Relaxed structures: I4/mcm Co2B(110) on Fm-3m Rh(111)

3 cells of Co2B(110) on 7 of Rh(111), with [1-13] along [2-31]; the film is strained by +2.1% and −3.4% in the plane and +0.7% along its normal. The learned potential PET-MAD placed the film on the substrate, for up to three pairs of terminations. DFT then relaxed up to 6 Å on each side of the interface, with the rest of the substrate held and the rest of the film rigid, and the same atoms of each slab alone.

The interface (24 B, 48 Co and 42 Rh atoms), relaxed in r2SCAN+rVV10:
114
Lattice="-1.3416 6.971 0 -5.3662 -4.6473 0 0 0 40.32" pbc="T T F"
Rh -5.364 -1.55 7.262
Rh -2.681 -1.55 7.262
Rh -4.022 0.774 7.262
Rh -1.339 0.774 7.262
Rh -5.364 3.098 7.262
Rh -2.681 3.098 7.262
Rh -1.339 5.421 7.262
Rh -5.365 -3.1 9.401
Rh -4.024 -0.777 9.401
Rh -1.341 -0.777 9.401
Rh -5.365 1.547 9.401
Rh -2.682 1.547 9.401
Rh -4.024 3.87 9.401
Rh -1.341 3.87 9.401
Rh -5.36 -4.643 11.564
Rh -4.019 -2.319 11.564
Rh -5.36 0.005 11.564
Rh -2.677 0.005 11.564
Rh -4.019 2.328 11.564
Rh -1.336 2.328 11.564
Rh -2.677 4.652 11.564
Rh -5.363 -1.541 13.755
Rh -2.669 -1.549 13.776
Rh -4.015 0.778 13.76
Rh -1.332 0.773 13.755
Rh -5.35 3.104 13.754
Rh -2.672 3.108 13.773
Rh -1.339 5.423 13.775
Rh -5.355 -3.095 15.912
Rh -4.022 -0.781 15.926
Rh -2.66 1.55 15.93
Rh -5.362 1.564 15.927
Rh -1.342 -0.788 15.985
Rh -3.996 3.878 15.98
Rh -1.345 3.889 15.984
Rh -4.029 -2.369 18.109
Rh -2.725 0.002 18.127
Rh -0.027 0.048 18.105
Rh -5.334 0.051 18.113
Rh -3.982 2.288 18.118
Rh -1.274 2.343 18.12
Rh -2.676 4.656 18.687
Co -3.505 -1.416 20.246
Co -5.843 -0.883 20.246
Co -6.186 1.456 20.24
Co -4.521 3.215 20.249
Co -1.629 0.025 20.251
Co -2.366 2.338 20.25
Co -5.333 -3.088 21.146
Co -4.023 0.792 21.137
Co -2.665 4.66 21.25
B -3.33 -2.648 22.009
B -2.64 -0.726 22.016
B -6.022 0.355 22.007
B -1.997 1.176 22.004
B -5.348 2.331 21.989
B -1.35 3.08 22.018
Co -4.677 -1.148 22.544
Co -3.37 2.718 22.549
Co -0.619 -0.368 22.55
Co -4.223 -3.471 23.714
Co -2.443 -1.913 23.726
Co -2.89 0.407 23.723
Co -5.133 1.175 23.716
Co -1.099 1.945 23.722
Co -1.545 4.266 23.728
Co -4.678 -1.148 24.875
Co -0.65 -0.373 24.879
Co -3.34 2.725 24.878
B -3.336 -2.697 25.485
B -2.665 -0.76 25.485
B -6.019 0.401 25.485
B -1.994 1.176 25.485
B -5.348 2.338 25.485
B -1.323 3.112 25.485
Co -5.348 -3.084 26.056
Co -4.007 0.789 26.056
Co -2.665 4.661 26.056
Co -3.547 -1.539 27.234
Co -5.807 -0.756 27.234
Co -1.783 0.018 27.234
Co -6.231 1.559 27.234
Co -2.206 2.334 27.234
Co -4.466 3.116 27.234
Co -5.348 -3.084 28.413
Co -4.007 0.789 28.413
Co -2.665 4.661 28.413
B -3.336 -2.697 28.984
B -2.665 -0.76 28.984
B -6.019 0.401 28.984
B -1.994 1.176 28.984
B -5.348 2.338 28.984
B -1.323 3.112 28.984
Co -4.677 -1.148 29.554
Co -0.653 -0.373 29.554
Co -3.336 2.725 29.554
Co -4.218 -3.476 30.733
Co -2.453 -1.918 30.733
Co -2.877 0.397 30.733
Co -5.136 1.18 30.733
Co -1.112 1.955 30.733
Co -1.535 4.27 30.733
Co -4.677 -1.148 31.912
Co -0.653 -0.373 31.912
Co -3.336 2.725 31.912
B -3.336 -2.697 32.483
B -2.665 -0.76 32.483
B -6.019 0.401 32.483
B -1.994 1.176 32.483
B -5.348 2.338 32.483
B -1.323 3.112 32.483
Co -5.348 -3.084 33.053
Co -4.007 0.789 33.053
Co -2.665 4.661 33.053

The strained slab of I4/mcm Co2B(110) alone (24 B and 48 Co atoms), relaxed in r2SCAN+rVV10:
72
Lattice="-1.3416 6.971 0 -5.3662 -4.6473 0 0 0 25.92" pbc="T T F"
Co -5.803 -0.759 6.589
Co -1.778 0.015 6.589
Co -4.462 3.114 6.589
Co -3.583 -1.528 6.654
Co -6.266 1.57 6.654
Co -2.241 2.345 6.654
Co -5.365 -3.08 7.531
Co -4.023 0.793 7.531
Co -2.681 4.666 7.531
B -3.341 -2.701 8.32
B -2.667 -0.756 8.32
B -6.024 0.397 8.32
B -1.999 1.172 8.32
B -5.35 2.342 8.32
B -1.326 3.116 8.32
Co -4.683 -1.147 8.902
Co -0.658 -0.373 8.902
Co -3.341 2.726 8.902
Co -4.233 -3.472 10.037
Co -2.437 -1.925 10.044
Co -2.892 0.401 10.037
Co -5.12 1.173 10.044
Co -1.095 1.948 10.044
Co -1.55 4.274 10.037
Co -4.673 -1.151 11.214
Co -0.648 -0.376 11.214
Co -3.331 2.722 11.214
B -3.335 -2.698 11.8
B -2.664 -0.762 11.8
B -6.018 0.4 11.8
B -1.993 1.175 11.8
B -5.347 2.336 11.8
B -1.323 3.111 11.8
Co -5.347 -3.086 12.371
Co -4.006 0.787 12.371
Co -2.664 4.66 12.371
Co -3.547 -1.541 13.549
Co -5.807 -0.758 13.549
Co -1.782 0.017 13.549
Co -6.23 1.558 13.549
Co -2.205 2.332 13.549
Co -4.465 3.115 13.549
Co -5.347 -3.086 14.728
Co -4.006 0.787 14.728
Co -2.664 4.66 14.728
B -3.335 -2.698 15.299
B -2.664 -0.762 15.299
B -6.018 0.4 15.299
B -1.993 1.175 15.299
B -5.347 2.336 15.299
B -1.323 3.111 15.299
Co -4.677 -1.149 15.869
Co -0.652 -0.375 15.869
Co -3.335 2.724 15.869
Co -4.218 -3.477 17.048
Co -2.453 -1.92 17.048
Co -2.876 0.396 17.048
Co -5.136 1.179 17.048
Co -1.111 1.953 17.048
Co -1.534 4.269 17.048
Co -4.677 -1.149 18.227
Co -0.652 -0.375 18.227
Co -3.335 2.724 18.227
B -3.335 -2.698 18.797
B -2.664 -0.762 18.797
B -6.018 0.4 18.797
B -1.993 1.175 18.797
B -5.347 2.336 18.797
B -1.323 3.111 18.797
Co -5.347 -3.086 19.368
Co -4.006 0.787 19.368
Co -2.664 4.66 19.368

The interface (24 B, 48 Co and 42 Rh atoms), relaxed in r2SCAN+rVV10:
114
Lattice="-1.3416 6.971 0 -5.3662 -4.6473 0 0 0 40.32" pbc="T T F"
Rh -5.364 -1.55 7.367
Rh -2.681 -1.55 7.367
Rh -4.022 0.774 7.367
Rh -1.339 0.774 7.367
Rh -5.364 3.098 7.367
Rh -2.681 3.098 7.367
Rh -1.339 5.421 7.367
Rh -5.365 -3.1 9.507
Rh -4.024 -0.777 9.507
Rh -1.341 -0.777 9.507
Rh -5.365 1.547 9.507
Rh -2.682 1.547 9.507
Rh -4.024 3.87 9.507
Rh -1.341 3.87 9.507
Rh -5.36 -4.643 11.669
Rh -4.019 -2.319 11.669
Rh -5.36 0.005 11.669
Rh -2.677 0.005 11.669
Rh -4.019 2.328 11.669
Rh -1.336 2.328 11.669
Rh -2.677 4.652 11.669
Rh -5.363 -1.548 13.889
Rh -2.682 -1.547 13.855
Rh -4.018 0.784 13.879
Rh -1.333 0.793 13.865
Rh -5.363 3.098 13.884
Rh -2.68 3.101 13.885
Rh -1.317 5.416 13.86
Rh -1.313 -0.774 15.966
Rh -5.375 -3.086 16.089
Rh -4.032 -0.765 16.052
Rh -5.336 1.549 16.109
Rh -2.687 1.567 16.078
Rh -4.031 3.855 16.052
Rh -1.324 3.864 16.084
Rh -2.607 -0.009 18.101
Rh -2.73 4.684 18.103
Rh -3.985 -2.287 18.232
Rh -1.348 6.893 18.177
Rh -5.361 -0.023 18.508
Rh -1.268 2.229 18.657
Rh -4.037 2.382 18.746
Co -4.733 -3.583 20.193
Co -3.41 0.279 20.219
Co -2.031 4.152 20.216
B -1.39 0.675 20.496
B -4.053 3.8 20.534
B -2.05 -1.268 20.588
B -5.406 -0.095 20.664
B -4.767 1.813 20.654
B -0.691 2.614 20.66
Co -4.032 -1.661 21.265
Co -2.719 2.214 21.285
Co -1.415 6.107 21.256
Co -2.275 -0.101 22.411
Co -4.511 0.674 22.432
Co -0.485 1.438 22.402
Co -4.958 3.002 22.4
Co -0.927 3.766 22.43
Co -3.162 4.542 22.415
Co -4.055 -1.658 23.582
Co -2.72 2.219 23.588
Co -1.387 6.098 23.576
B -2.049 -1.264 24.171
B -5.403 -0.103 24.172
B -1.378 0.67 24.172
B -4.737 1.838 24.166
B -0.703 2.601 24.167
B -4.062 3.768 24.17
Co -4.732 -3.59 24.757
Co -3.392 0.284 24.76
Co -2.047 4.156 24.759
Co -2.931 -2.045 25.917
Co -5.191 -1.262 25.917
Co -1.166 -0.487 25.917
Co -5.614 1.054 25.917
Co -1.589 1.828 25.917
Co -3.849 2.611 25.917
Co -4.732 -3.589 27.096
Co -3.39 0.283 27.096
Co -2.049 4.156 27.096
B -2.049 -1.266 27.667
B -5.402 -0.104 27.667
B -1.378 0.671 27.667
B -4.732 1.832 27.667
B -0.707 2.607 27.667
B -4.061 3.769 27.667
Co -4.061 -1.653 28.237
Co -2.719 2.22 28.237
Co -1.378 6.093 28.237
Co -2.26 -0.108 29.416
Co -4.52 0.675 29.416
Co -0.495 1.449 29.416
Co -4.943 2.99 29.416
Co -0.919 3.765 29.416
Co -3.179 4.548 29.416
Co -4.061 -1.653 30.595
Co -2.719 2.22 30.595
Co -1.378 6.093 30.595
B -2.049 -1.266 31.166
B -5.402 -0.104 31.166
B -1.378 0.671 31.166
B -4.732 1.832 31.166
B -0.707 2.607 31.166
B -4.061 3.769 31.166
Co -4.732 -3.589 31.736
Co -3.39 0.283 31.736
Co -2.049 4.156 31.736
Co -2.931 -2.045 32.915
Co -5.191 -1.262 32.915
Co -1.166 -0.487 32.915
Co -5.614 1.054 32.915
Co -1.589 1.828 32.915
Co -3.849 2.611 32.915

The strained slab of I4/mcm Co2B(110) alone (24 B and 48 Co atoms), relaxed in r2SCAN+rVV10:
72
Lattice="-1.3416 6.971 0 -5.3662 -4.6473 0 0 0 25.92" pbc="T T F"
Co -4.816 -3.563 6.586
Co -3.474 0.31 6.586
Co -2.133 4.182 6.586
B -2.021 -1.192 7.142
B -5.428 -0.184 7.142
B -1.403 0.591 7.142
B -4.704 1.906 7.142
B -0.679 2.68 7.142
B -4.087 3.689 7.142
Co -3.991 -1.68 7.679
Co -2.65 2.193 7.679
Co -1.308 6.065 7.679
Co -2.285 -0.102 8.897
Co -4.507 0.667 8.867
Co -0.482 1.442 8.867
Co -4.969 2.996 8.897
Co -0.944 3.77 8.897
Co -3.165 4.54 8.867
Co -4.067 -1.654 10.031
Co -2.725 2.219 10.031
Co -1.384 6.091 10.031
B -2.054 -1.277 10.624
B -5.402 -0.098 10.624
B -1.377 0.677 10.624
B -4.737 1.822 10.624
B -0.712 2.596 10.624
B -4.06 3.775 10.624
Co -4.73 -3.593 11.214
Co -3.388 0.28 11.214
Co -2.047 4.152 11.214
Co -2.931 -2.047 12.371
Co -5.191 -1.265 12.371
Co -1.166 -0.49 12.371
Co -5.614 1.051 12.371
Co -1.59 1.825 12.371
Co -3.849 2.608 12.371
Co -4.732 -3.592 13.549
Co -3.39 0.28 13.549
Co -2.049 4.153 13.549
B -2.049 -1.269 14.12
B -5.403 -0.107 14.12
B -1.378 0.668 14.12
B -4.732 1.829 14.12
B -0.707 2.604 14.12
B -4.061 3.766 14.12
Co -4.061 -1.656 14.691
Co -2.72 2.217 14.691
Co -1.378 6.09 14.691
Co -2.26 -0.111 15.869
Co -4.52 0.672 15.869
Co -0.496 1.446 15.869
Co -4.944 2.987 15.869
Co -0.919 3.762 15.869
Co -3.179 4.545 15.869
Co -4.061 -1.656 17.048
Co -2.72 2.217 17.048
Co -1.378 6.09 17.048
B -2.049 -1.269 17.619
B -5.403 -0.107 17.619
B -1.378 0.668 17.619
B -4.732 1.829 17.619
B -0.707 2.604 17.619
B -4.061 3.766 17.619
Co -4.732 -3.592 18.189
Co -3.39 0.28 18.189
Co -2.049 4.153 18.189
Co -2.931 -2.047 19.368
Co -5.191 -1.265 19.368
Co -1.166 -0.49 19.368
Co -5.614 1.051 19.368
Co -1.59 1.825 19.368
Co -3.849 2.608 19.368
